Relaxed point defects in Ca2Zn3Sn6 (Cmcm)

Each is one defect in a periodic cell, named by the atoms that it adds and removes. Nearby atoms may have rearranged, and its site needn't be the most stable one. Unless it was free, the lattice is the bulk crystal's, which may come from another functional.

One Zn vacancy (Ca16Sn48Zn23), relaxed in r2SCAN:
87
Lattice="3.1854 -13.3514 0 -15.9269 13.3514 0 22.2977 -13.3514 -12.7255" pbc="T T T"
Sn 17.498 -18.498 -12.707
Sn 11.148 -5.142 -12.704
Sn 20.848 -21.442 -12.597
Sn 23.777 -21.447 -12.589
Zn 14.204 -13.396 -12.643
Zn 17.624 -13.422 -12.578
Zn 11.348 -13.31 -12.636
Sn 11.292 -8.07 -12.605
Sn 14.227 -8.077 -12.597
Ca 12.678 -15.956 -11.135
Ca 19.136 -15.942 -11.135
Sn 15.862 -15.072 -11.135
Sn 19.163 -11.604 -11.135
Sn 12.823 -11.487 -11.135
Ca 9.579 -10.788 -11.135
Ca 15.973 -10.791 -11.135
Zn 6.367 -4.025 -11.135
Sn 6.313 -1.382 -11.135
Zn 17.624 -13.422 -9.692
Sn 4.921 -8.091 -9.673
Sn 7.85 -8.096 -9.681
Sn 11.292 -8.07 -9.665
Sn 14.227 -8.077 -9.673
Sn 14.333 -18.493 -9.566
Sn 17.498 -18.498 -9.562
Zn 14.204 -13.396 -9.627
Zn 11.348 -13.31 -9.633
Zn 4.587 -0.027 -9.461
Sn 4.57 -5.227 -9.398
Sn 8.148 -5.229 -9.39
Sn 12.682 -15.103 -7.973
Sn 9.623 -11.98 -7.95
Ca 6.38 -10.757 -7.968
Ca 12.766 -10.763 -7.95
Zn 3.207 -9.396 -7.967
Zn 9.56 -9.365 -7.956
Ca 6.34 -2.576 -7.964
Sn 3.105 -1.81 -7.951
Sn 0.051 1.323 -7.974
Ca -0.044 -2.544 -7.911
Sn 14.183 -18.588 -6.581
Sn 1.713 -5.232 -6.592
Sn 4.624 -5.248 -6.476
Sn 8.085 -5.242 -6.484
Zn 7.759 -13.363 -6.433
Zn -1.785 0 -6.391
Zn 11.352 -13.324 -6.284
Zn 1.787 0.009 -6.285
Sn 1.481 -8.107 -6.249
Sn 4.924 -8.12 -6.226
Sn 7.845 -8.115 -6.211
Sn 11.301 -8.099 -6.25
Sn 9.496 -14.733 -4.797
Sn 6.439 -11.516 -4.789
Ca 3.222 -10.79 -4.778
Ca 9.593 -10.79 -4.767
Zn -0.011 -4.009 -4.798
Ca -3.205 -2.619 -4.787
Ca 3.166 -2.619 -4.758
Sn -3.117 1.835 -4.755
Zn 6.36 -4.009 -4.746
Sn -0.06 -1.381 -4.747
Zn 4.981 -13.324 -3.26
Sn 1.474 -8.115 -3.333
Sn 4.93 -8.099 -3.294
Zn -4.583 0.009 -3.259
Sn -8.075 5.245 -3.295
Sn -4.632 5.231 -3.318
Zn 7.771 -13.352 -3.153
Sn -1.747 -5.248 -3.069
Sn 1.714 -5.242 -3.06
Zn -1.797 -0.011 -3.111
Sn -4.657 -5.232 -2.953
Sn 4.627 -5.236 -2.963
Sn 3.252 -11.98 -1.594
Zn 3.189 -9.365 -1.588
Ca -0.031 -2.576 -1.58
Ca -6.415 -2.544 -1.633
Sn -9.615 -1.752 -1.571
Sn -3.266 -1.81 -1.593
Sn -6.32 1.323 -1.57
Ca -9.532 2.588 -1.594
Ca -3.176 2.595 -1.576
Zn -6.35 3.956 -1.577
Sn -14.15 8.122 -0.154
Sn -1.801 -5.227 -0.146
Zn -1.784 -0.027 -0.083
